Relaxed surfaces of Zr5CN4 (R-3m)

Miller indices refer to the conventional cell with roughly a = 3.3 Å, c = 40.0 Å. A slab's termination, or an adsorbate's site, needn't be the most stable one. Unless it was free, the lattice is the bulk crystal's, which may come from another functional.

A (1 0 -1 10) slab (4 C, 16 N and 20 Zr atoms), relaxed in RPBE:
40
Lattice="3.2864 0 0 0 16.4027 0 0 0 22.0329" pbc="T T F"
N 0 3.229 7.52
N 0 6.428 7.54
C 0 9.774 7.48
N 0 13.166 7.5
N 0 16.374 7.531
Zr 1.643 8.164 7.632
Zr 1.643 11.433 7.606
Zr 1.643 1.595 7.708
Zr 1.643 4.842 7.682
Zr 1.643 14.741 7.676
N 1.643 1.593 9.826
N 1.643 4.878 9.782
N 1.643 8.131 9.756
C 1.643 11.44 9.789
N 1.643 14.738 9.785
Zr 0 3.225 9.929
Zr 0 6.51 9.926
Zr 0 9.81 9.885
Zr 0 13.06 9.903
Zr 0 16.38 9.93
Zr 1.643 1.603 12.106
Zr 1.643 4.889 12.104
Zr 1.643 8.136 12.102
Zr 1.643 11.456 12.13
Zr 1.643 14.706 12.148
N 0 6.521 12.207
N 0 9.779 12.248
C 0 13.076 12.243
N 0 3.236 12.251
N 0 16.386 12.277
Zr 0 6.518 14.325
Zr 0 3.271 14.351
Zr 0 9.776 14.357
Zr 0 13.083 14.427
Zr 0 16.352 14.401
N 1.643 1.686 14.493
N 1.643 4.885 14.513
N 1.643 8.143 14.502
N 1.643 11.351 14.533
C 1.643 14.743 14.553

A (1 0 -1 10) slab with N added as an adsorbate (8 C, 33 N and 40 Zr atoms), relaxed in RPBE with the first 40 atoms held:
81
Lattice="6.5728 0 0 0 16.4027 0 0 0 22.0329" pbc="T T F"
C 0 9.774 6.23
C 3.286 9.774 6.23
N 0 3.229 6.27
N 3.286 3.229 6.27
N 0 6.428 6.29
N 3.286 6.428 6.29
N 0 13.166 6.25
N 3.286 13.166 6.25
N 0 16.374 6.281
N 3.286 16.374 6.281
Zr 1.643 4.842 6.432
Zr 4.93 4.842 6.432
Zr 1.643 8.164 6.382
Zr 4.93 8.164 6.382
Zr 1.643 11.433 6.356
Zr 4.93 11.433 6.356
Zr 1.643 14.741 6.426
Zr 4.93 14.741 6.426
Zr 1.643 1.595 6.458
Zr 4.93 1.595 6.458
N 1.643 4.878 8.532
N 4.93 4.878 8.532
N 1.643 8.131 8.506
N 4.93 8.131 8.506
C 1.643 11.44 8.539
C 4.93 11.44 8.539
N 1.643 14.738 8.535
N 4.93 14.738 8.535
N 1.643 1.593 8.576
N 4.93 1.593 8.576
Zr 0 9.81 8.635
Zr 3.286 9.81 8.635
Zr 0 3.225 8.679
Zr 3.286 3.225 8.679
Zr 0 6.51 8.676
Zr 3.286 6.51 8.676
Zr 0 13.06 8.653
Zr 3.286 13.06 8.653
Zr 0 16.38 8.68
Zr 3.286 16.38 8.68
Zr 1.643 4.892 10.849
Zr 4.93 4.892 10.846
Zr 1.643 8.13 10.843
Zr 4.93 8.127 10.845
Zr 1.643 1.584 10.873
Zr 4.93 1.585 10.876
Zr 1.643 11.446 10.872
Zr 4.93 11.455 10.877
Zr 1.643 14.724 10.913
N 0 3.24 10.992
N 3.287 3.24 10.992
N 3.29 6.518 10.955
N 6.57 6.518 10.955
N 3.29 9.772 10.984
N 6.569 9.772 10.984
C 3.289 13.075 10.995
C 6.57 13.075 10.995
Zr 4.93 14.745 10.975
N 0.017 16.395 11.023
N 3.269 16.395 11.023
Zr 3.291 3.283 13.092
Zr 6.568 3.283 13.092
Zr 0.002 6.516 13.072
Zr 3.284 6.516 13.072
Zr 3.291 9.758 13.096
Zr 6.568 9.758 13.096
N 1.643 1.666 13.245
N 4.93 1.767 13.162
N 1.643 8.135 13.241
Zr 0.035 13.023 13.161
Zr 3.251 13.023 13.161
N 1.643 4.894 13.259
N 4.93 4.893 13.257
N 4.93 8.137 13.25
N 1.643 11.344 13.295
N 4.93 11.322 13.273
C 1.643 14.722 13.304
C 4.93 14.668 13.334
Zr 3.293 16.354 13.264
Zr 6.566 16.354 13.264
N 4.93 15.539 14.441

A (1 0 -1 10) slab (5 C, 20 N and 25 Zr atoms), relaxed in r2SCAN:
50
Lattice="3.2657 0 0 0 16.2904 0 0 0 24.2993" pbc="T T F"
N 0 3.202 7.511
N 0 6.383 7.527
C 0 9.703 7.476
N 0 13.075 7.52
N 0 16.245 7.526
Zr 1.633 8.071 7.63
Zr 1.633 11.337 7.586
Zr 1.633 1.59 7.697
Zr 1.633 4.805 7.682
Zr 1.633 14.649 7.655
N 1.633 8.058 9.819
Zr 0 9.722 9.832
C 1.633 11.35 9.794
N 1.633 14.645 9.789
Zr 0 0 9.864
N 1.633 1.584 9.892
Zr 0 3.186 9.867
N 1.633 4.83 9.851
Zr 0 6.442 9.851
Zr 0 12.966 9.871
Zr 1.633 4.834 12.15
N 0 6.456 12.138
Zr 1.633 8.067 12.129
N 0 9.676 12.145
Zr 1.633 11.346 12.132
C 0 12.979 12.15
Zr 1.633 1.601 12.17
N 0 3.212 12.161
Zr 1.633 14.612 12.168
N 0 16.282 12.155
Zr 0 3.226 14.449
N 1.633 4.838 14.449
Zr 0 6.482 14.433
N 1.633 8.084 14.407
Zr 0 9.668 14.435
Zr 0 12.993 14.428
N 1.633 1.61 14.48
N 1.633 11.313 14.51
C 1.633 14.609 14.505
Zr 0 16.237 14.467
Zr 1.633 4.863 16.617
Zr 1.633 8.079 16.603
Zr 1.633 11.31 16.644
Zr 1.633 1.597 16.669
Zr 1.633 14.621 16.713
N 0 3.285 16.773
N 0 6.466 16.788
N 0 9.713 16.774
N 0 12.883 16.779
C 0 16.255 16.824

A (1 0 -1 13) slab (10 C, 40 N and 50 Zr atoms), relaxed in r2SCAN:
100
Lattice="3.2657 0 0 0 36.1496 0 0 0 25.3939" pbc="T T F"
N 1.633 34.436 7.642
Zr 0 35.951 7.609
N 0 16.155 7.889
Zr 1.633 14.865 8.007
Zr 0 32.894 8.031
N 0 13.194 8.138
N 1.633 31.309 8.114
Zr 1.633 11.592 8.417
Zr 0 29.661 8.416
C 0 9.951 8.516
C 1.633 28.025 8.535
Zr 1.633 8.386 8.853
Zr 0 26.461 8.898
N 0 6.714 8.976
N 1.633 24.786 9.024
Zr 1.633 5.175 9.269
Zr 0 23.258 9.349
N 0 3.593 9.356
N 1.633 21.653 9.404
Zr 1.633 1.993 9.493
N 0 0.34 9.749
Zr 0 20.084 9.732
Zr 0 16.908 9.804
N 1.633 18.489 9.816
Zr 1.633 34.884 9.941
N 1.633 15.21 10.11
N 0 33.218 10.154
Zr 1.633 31.572 10.449
Zr 0 13.51 10.459
C 1.633 11.907 10.593
C 0 29.969 10.614
Zr 0 10.302 10.862
Zr 1.633 28.366 10.873
N 1.633 8.638 10.965
N 0 26.729 11.073
N 1.633 5.425 11.334
Zr 0 7.065 11.312
Zr 1.633 25.154 11.341
N 0 23.534 11.432
N 1.633 2.206 11.73
Zr 0 3.799 11.686
N 0 20.296 11.804
Zr 1.633 21.939 11.767
Zr 0 0.622 11.978
Zr 1.633 18.695 12.141
N 0 17.108 12.172
N 1.633 35.18 12.222
Zr 1.633 15.463 12.477
Zr 0 33.528 12.474
C 0 13.831 12.697
C 1.633 31.906 12.697
Zr 1.633 12.2 12.916
Zr 0 30.284 12.92
N 0 10.555 13.222
N 1.633 28.632 13.172
Zr 1.633 8.968 13.253
Zr 0 27.04 13.416
Zr 1.633 5.724 13.627
N 0 7.366 13.59
Zr 0 23.864 13.708
N 1.633 25.457 13.664
N 0 4.129 13.962
Zr 1.633 2.509 14.053
Zr 0 20.598 14.082
N 1.633 22.238 14.059
N 0 0.933 14.321
N 1.633 19.025 14.429
Zr 0 17.361 14.532
Zr 1.633 35.446 14.521
C 1.633 15.755 14.801
C 0 33.843 14.78
Zr 0 14.152 14.935
Zr 1.633 32.24 14.945
N 0 30.594 15.24
N 1.633 12.453 15.284
Zr 1.633 28.928 15.453
N 1.633 9.174 15.578
Zr 0 10.754 15.589
N 0 27.323 15.644
Zr 0 7.579 15.662
Zr 1.633 25.669 15.901
Zr 0 4.405 16.045
N 1.633 6.009 15.989
N 0 24.07 16.038
Zr 1.633 22.488 16.125
N 1.633 2.876 16.37
N 0 20.949 16.418
Zr 0 1.201 16.496
Zr 1.633 19.277 16.541
C 0 17.711 16.878
C 1.633 35.787 16.859
Zr 1.633 16.07 16.977
Zr 0 34.152 16.978
N 0 14.469 17.256
N 1.633 32.503 17.28
Zr 1.633 12.798 17.387
Zr 0 30.918 17.363
N 0 11.508 17.505
Zr 0 27.861 17.785
N 1.633 29.376 17.752

A (1 0 -1 13) slab (5 C, 20 N and 25 Zr atoms), relaxed in r2SCAN with the first 19 atoms held:
50
Lattice="3.2657 0 0 -1.6328 18.0748 0 0 0 25.1379" pbc="T T F"
N 1.633 17.775 10.611
Zr 0 16.157 10.821
N 1.633 14.54 11.031
Zr 0 12.949 11.215
N 1.633 11.357 11.402
Zr 0 9.689 11.658
C 1.633 8.079 11.86
Zr 0 6.468 12.063
N 1.633 4.801 12.319
Zr 0 3.208 12.505
N 1.633 1.618 12.69
Zr 0 0 12.9
N 0 16.457 13.109
Zr 1.633 14.867 13.294
N 0 13.274 13.48
Zr 1.633 11.606 13.736
C 0 9.996 13.939
Zr 1.633 8.386 14.142
N 0 6.718 14.398
Zr 0 5.663 7.544
C 1.633 4.18 7.684
N 1.632 0.919 8.124
Zr 0 2.549 8.072
N 0 15.845 8.491
Zr 1.633 17.473 8.467
N 0.001 12.651 8.925
Zr 1.633 14.289 8.876
Zr 1.632 11.078 9.269
N 0 9.522 9.357
Zr 1.633 7.851 9.574
C 0 6.173 9.717
Zr 1.633 4.565 10.01
N 0.001 2.885 10.237
Zr 1.633 1.29 10.445
Zr 1.632 5.095 14.566
N 0 3.528 14.74
Zr 1.633 1.964 14.948
N 0 0.272 15.205
N 1.633 15.13 15.529
Zr 0 16.681 15.557
Zr 0.001 13.461 15.693
Zr 0 10.278 16.148
C 1.632 11.911 16.055
Zr -0.001 7.014 16.532
N 1.632 8.591 16.454
Zr 0 3.845 16.906
N 1.634 5.471 16.882
Zr 0.001 0.637 17.345
N 1.633 2.314 17.271
N 0 17.426 17.468

A (10-17) slab (10 C, 40 N and 50 Zr atoms), relaxed in r2SCAN with the first 36 atoms held:
100
Lattice="6.5313 0 0 -1.6328 14.8342 0 0 0 27.6645" pbc="T T F"
C 0 6.788 11.551
C 3.266 6.788 11.551
Zr 1.633 8.391 11.808
Zr 4.898 8.391 11.808
N 0 10.063 12.03
N 3.266 10.063 12.03
Zr 1.633 11.644 12.297
Zr 4.898 11.644 12.297
N 0 13.223 12.566
N 3.266 13.223 12.566
Zr 0 0 12.818
Zr 3.266 0 12.818
N 1.633 1.612 13.07
N 4.898 1.612 13.07
Zr 0 3.19 13.339
Zr 3.266 3.19 13.339
N 1.633 4.771 13.606
N 4.898 4.771 13.606
Zr 0 6.444 13.828
Zr 3.266 6.444 13.828
C 1.633 8.046 14.084
C 4.898 8.046 14.084
Zr 0 9.649 14.341
Zr 3.266 9.649 14.341
N 1.633 11.321 14.563
N 4.898 11.321 14.563
Zr 0 12.902 14.83
Zr 3.266 12.902 14.83
N 1.633 14.481 15.099
N 4.898 14.481 15.099
Zr 1.633 1.258 15.351
Zr 4.898 1.258 15.351
N 0 2.87 15.603
N 3.266 2.87 15.603
Zr 1.633 4.448 15.871
Zr 4.898 4.448 15.871
N 0.001 11.112 7.656
Zr 1.571 12.429 7.913
Zr 4.956 12.429 7.916
N 0 14.019 8.037
N 3.264 14.034 8.014
Zr -0.019 0.725 8.43
Zr 3.283 0.723 8.436
N 1.631 2.283 8.541
N 4.899 2.284 8.521
Zr -0.001 3.912 8.889
Zr 3.265 3.917 8.892
C 1.634 5.505 8.992
C 4.898 5.506 8.993
Zr -0.001 7.087 9.345
Zr 3.265 7.093 9.342
N 1.644 8.767 9.524
N 4.888 8.768 9.526
Zr -0.001 10.274 9.597
Zr 3.266 10.274 9.789
N 1.618 11.962 10.012
N 4.911 11.96 10.016
Zr -0.004 13.593 10.341
Zr 3.267 13.598 10.329
N 0.002 0.374 10.548
N 3.263 0.371 10.556
Zr 1.633 1.948 10.835
Zr 4.898 1.949 10.844
N 0.001 3.546 11.047
N 3.263 3.546 11.04
Zr 1.631 5.179 11.337
Zr 4.899 5.179 11.337
N -0.001 6.043 16.188
N 3.267 6.054 16.168
Zr 1.635 7.714 16.34
Zr 4.898 7.714 16.339
C 0.001 9.296 16.649
C 3.266 9.295 16.65
Zr 1.632 10.906 16.839
Zr 4.9 10.908 16.831
N 0.001 12.542 17.132
N 3.266 12.544 17.135
Zr 1.631 14.149 17.312
Zr 4.901 14.16 17.324
N 1.647 0.917 17.667
N 4.885 0.915 17.667
Zr 0.004 2.614 17.849
Zr 3.263 2.61 18.035
N 1.632 4.181 18.149
N 4.9 4.179 18.137
Zr 0.002 5.75 18.307
Zr 3.265 5.749 18.292
N 1.629 7.286 18.659
N 4.901 7.285 18.654
Zr 0.002 8.961 18.829
Zr 3.266 8.963 18.833
C 1.634 10.552 19.171
C 4.898 10.55 19.178
Zr -0.016 12.157 19.269
Zr 3.283 12.157 19.269
N 1.635 13.777 19.596
N 4.9 13.757 19.629
Zr 1.694 0.502 19.758
Zr 4.839 0.505 19.757
N 3.266 1.824 20.006

A (10-17) slab (10 C, 40 N and 50 Zr atoms), relaxed in r2SCAN:
100
Lattice="3.2657 0 0 0 29.6684 0 0 0 27.6645" pbc="T T F"
Zr 0 0.228 7.709
N 1.633 1.705 7.762
N 0 16.775 7.928
Zr 1.633 18.055 8.094
Zr 0 3.245 8.22
N 1.633 4.825 8.319
N 0 19.711 8.295
Zr 0 6.423 8.649
Zr 1.633 21.293 8.621
C 0 22.893 8.735
C 1.633 8.039 8.751
Zr 0 9.63 9.091
Zr 1.633 24.476 9.086
N 1.633 11.313 9.266
N 0 26.143 9.263
Zr 1.633 27.644 9.488
Zr 0 12.83 9.628
N 1.633 14.408 9.797
Zr 0 16.003 9.834
N 0 29.323 9.795
Zr 1.633 1.266 10.084
N 1.633 17.678 10.201
N 0 2.9 10.347
Zr 1.633 4.475 10.633
Zr 0 19.302 10.579
N 1.633 20.912 10.74
N 0 6.067 10.785
Zr 1.633 7.695 11.097
Zr 0 22.541 11.068
C 0 9.308 11.271
C 1.633 24.156 11.268
Zr 1.633 10.882 11.585
Zr 0 25.757 11.581
N 0 12.569 11.734
N 1.633 27.419 11.745
Zr 0 29.003 12.017
Zr 1.633 14.183 12.086
N 0 15.738 12.251
N 1.633 0.903 12.377
Zr 1.633 17.339 12.509
Zr 0 2.52 12.591
N 0 18.937 12.843
N 1.633 4.115 12.898
Zr 1.633 20.546 13.016
Zr 0 5.708 13.084
N 1.633 7.294 13.361
N 0 22.123 13.366
Zr 0 8.958 13.583
Zr 1.633 23.791 13.561
C 1.633 10.562 13.832
C 0 25.397 13.832
Zr 0 12.167 14.081
Zr 1.633 27.002 14.103
N 1.633 13.83 14.303
N 0 28.67 14.298
Zr 1.633 0.579 14.649
Zr 0 15.417 14.58
N 0 2.187 14.822
N 1.633 17.01 14.766
Zr 0 18.605 15.073
Zr 1.633 3.785 15.155
N 1.633 20.222 15.287
N 0 5.387 15.413
Zr 1.633 6.942 15.578
Zr 0 21.79 15.648
N 0 8.555 15.93
N 1.633 23.374 15.919
Zr 1.633 10.243 16.079
Zr 0 25.036 16.083
C 0 11.816 16.394
C 1.633 26.637 16.396
Zr 1.633 13.43 16.568
Zr 0 28.252 16.597
N 1.633 0.212 16.925
N 0 15.058 16.879
Zr 1.633 16.649 17.032
Zr 0 1.823 17.085
N 0 18.224 17.318
N 1.633 3.447 17.463
Zr 1.633 19.859 17.58
Zr 0 5.121 17.831
N 1.633 6.716 17.868
N 0 21.47 17.869
Zr 0 8.295 18.036
Zr 1.633 23.149 18.176
N 1.633 9.812 18.398
N 0 24.65 18.402
Zr 0 11.495 18.574
Zr 1.633 26.318 18.578
C 1.633 13.086 18.914
C 0 27.9 18.93
Zr 0 14.702 19.016
Zr 1.633 29.5 19.043
N 1.633 16.3 19.346
N 0 1.414 19.369
Zr 0 17.88 19.444
Zr 1.633 3.07 19.57
N 0 4.349 19.737
N 1.633 19.42 19.903
Zr 0 20.897 19.955

A (1 0 -1 16) slab (6 C, 24 N and 30 Zr atoms), relaxed in r2SCAN:
60
Lattice="3.2657 0 0 0 20.1001 0 0 0 26.4946" pbc="T T F"
N 0 2.272 7.702
Zr 1.633 1.028 7.962
Zr 0 9.358 8.212
N 0 19.462 8.256
C 1.633 7.902 8.508
Zr 1.633 17.987 8.771
N 0 16.403 8.973
Zr 0 6.336 9.069
N 1.633 4.747 9.351
Zr 0 3.237 9.535
Zr 1.633 14.904 9.467
N 0 13.37 9.702
N 1.633 1.586 10.047
Zr 1.633 11.749 10.021
C 0 10.069 10.316
Zr 0 20.058 10.518
Zr 1.633 8.505 10.782
N 1.633 18.528 10.895
N 0 6.832 11.18
Zr 0 16.992 11.251
Zr 1.633 5.246 11.602
N 1.633 15.385 11.553
N 0 3.693 11.897
Zr 0 13.775 12.001
C 1.633 12.176 12.228
Zr 1.633 2.134 12.313
Zr 0 10.585 12.594
N 0 0.567 12.698
N 1.633 8.962 13.026
Zr 1.633 19.091 13.098
Zr 0 7.376 13.397
N 0 17.505 13.469
N 1.633 5.8 13.796
Zr 1.633 15.882 13.901
Zr 0 4.232 14.181
C 0 14.291 14.267
Zr 1.633 12.692 14.494
N 1.633 2.674 14.598
Zr 0 1.121 14.893
N 0 11.082 14.942
Zr 1.633 9.475 15.244
N 1.633 19.635 15.315
N 0 7.939 15.6
Zr 0 17.962 15.712
Zr 1.633 6.409 15.976
C 1.633 16.397 16.178
N 0 4.781 16.447
Zr 0 14.718 16.474
N 1.633 13.097 16.793
Zr 1.633 3.13 16.959
Zr 0 11.562 17.027
N 0 1.62 17.144
Zr 1.633 0.031 17.426
N 1.633 10.064 17.521
Zr 0 8.48 17.724
C 0 18.565 17.986
N 1.633 7.005 18.239
Zr 1.633 17.109 18.282
Zr 0 5.339 18.533
N 1.633 4.095 18.792

A (10-17) slab (5 C, 20 N and 25 Zr atoms), relaxed in r2SCAN with the first 18 atoms held:
50
Lattice="3.2657 0 0 -1.6328 14.8342 0 0 0 27.4124" pbc="T T F"
Zr 1.633 10.907 11.556
N 0 12.579 11.778
Zr 1.633 14.16 12.045
N 1.633 0.905 12.314
Zr 0 2.516 12.566
N 1.633 4.128 12.818
Zr 0 5.706 13.086
N 1.633 7.287 13.354
Zr 0 8.96 13.576
C 1.633 10.562 13.832
Zr 0 12.165 14.089
N 1.633 13.838 14.311
Zr 1.633 0.584 14.578
N 0 2.163 14.847
Zr 1.633 3.774 15.099
N 0 5.386 15.351
Zr 1.633 6.964 15.619
N 0 8.545 15.887
Zr 0 0.202 7.703
N 1.632 1.685 7.734
Zr 0 3.229 8.184
N 1.632 4.808 8.289
Zr 0 6.422 8.625
C 1.633 8.023 8.732
Zr -0.001 9.611 9.074
N 1.634 11.292 9.26
Zr 0 12.797 9.49
N 1.633 14.473 9.8
Zr 1.633 1.254 10.057
N 0 2.894 10.321
Zr 1.633 4.469 10.589
N 0 6.059 10.776
Zr 1.633 7.7 11.074
C 0 9.31 11.266
Zr 1.633 10.225 16.081
C 0 11.805 16.388
Zr 1.633 13.419 16.586
N 1.633 0.215 16.896
Zr 0 1.814 17.064
N 1.633 3.431 17.427
Zr 0 5.108 17.785
N 1.632 6.698 17.869
Zr 0.001 8.279 18.03
N 1.633 9.796 18.404
Zr 0 11.46 18.57
C 1.633 13.055 18.921
Zr 0 14.659 19.027
N 0 1.401 19.342
Zr 1.633 3.072 19.543
N 0 4.338 19.705
